CsAgMgTe2 (I-4m2)

This crystal was modelled from CsAgCdTe2 (I-4m2; itself a constructed crystal) by replacing Cd by Mg.

The geometry is from r2SCAN (our DFT code, 500 eV cutoff) under symmetry constraints. Single-point runs followed with the hybrid HSE06 (VASP). Values from PBEsol (our DFT code) and the machine-learned potential PET-OMat-S+D3(BJ) follow a separate relaxation.

Computing times, on virtual CPUs of a shared AMD EPYC server
Method | k-points | One run
r2SCAN (our DFT code) | 6×6×6 | 51 s on 1 CPU
PBEsol (our DFT code) | 6×6×6 | 35 s on 1 CPU
MS2 (GPAW) | 6×6×6 | not given
mBEEF (VASP) | 6×6×6 | not given
HSE06 (VASP) | 3×3×3 | not given
HSEsol (VASP) | 3×3×3 | not given
PET-OMat-S+D3(BJ) | n/a | under 1 s on 1 CPU
One run is the wall time to compute the 5-atom cell from scratch, at fixed geometry with those k-points, plus any analysis of its bands, orbitals and charges, which differs between methods.

Spin-orbit coupling is left out of the properties listed below, though the crystal holds Te.

Band gap (eV): r2SCAN gives 2.21, HSE06 gives 2.48, PBEsol gives 1.65
Formation energy (eV/atom): r2SCAN gives −0.957, PBEsol gives −0.791, PET-OMat-S+D3(BJ) gives −0.778
Volume per atom (Å³): r2SCAN gives 33.97, PBEsol gives 32.10, PET-OMat-S+D3(BJ) gives 32.32
Mean static permittivity: r2SCAN gives 9.6, PBEsol gives 10.7
Bulk modulus (GPa): PBEsol gives 23, PET-OMat-S+D3(BJ) gives 24
Harmonic-mean electron mass (m_e): r2SCAN gives 0.201, PBEsol gives 0.166
Harmonic-mean hole mass (m_e): r2SCAN gives 0.54, PBEsol gives 0.42
Long-wavelength refractive index: r2SCAN gives 2.32, PBEsol gives 2.52

In r2SCAN the gap is direct; the valence edge is mainly Te p.

At 0 K, r2SCAN finds no imaginary vibration at the zone centre.

The crystal is tetragonal (I-4m2). Its primitive cell in POSCAR format:
CsAgMgTe2
1.0
-4.6076 0 0
0 4.6076 0
2.3038 -2.3038 -8.0004
Ag Mg Te Cs
1 1 2 1
Direct
0.25 0.75 0.5
0.75 0.25 0.5
0.6438 0.6438 0.2876
0.3562 0.3562 0.7124
0 0 0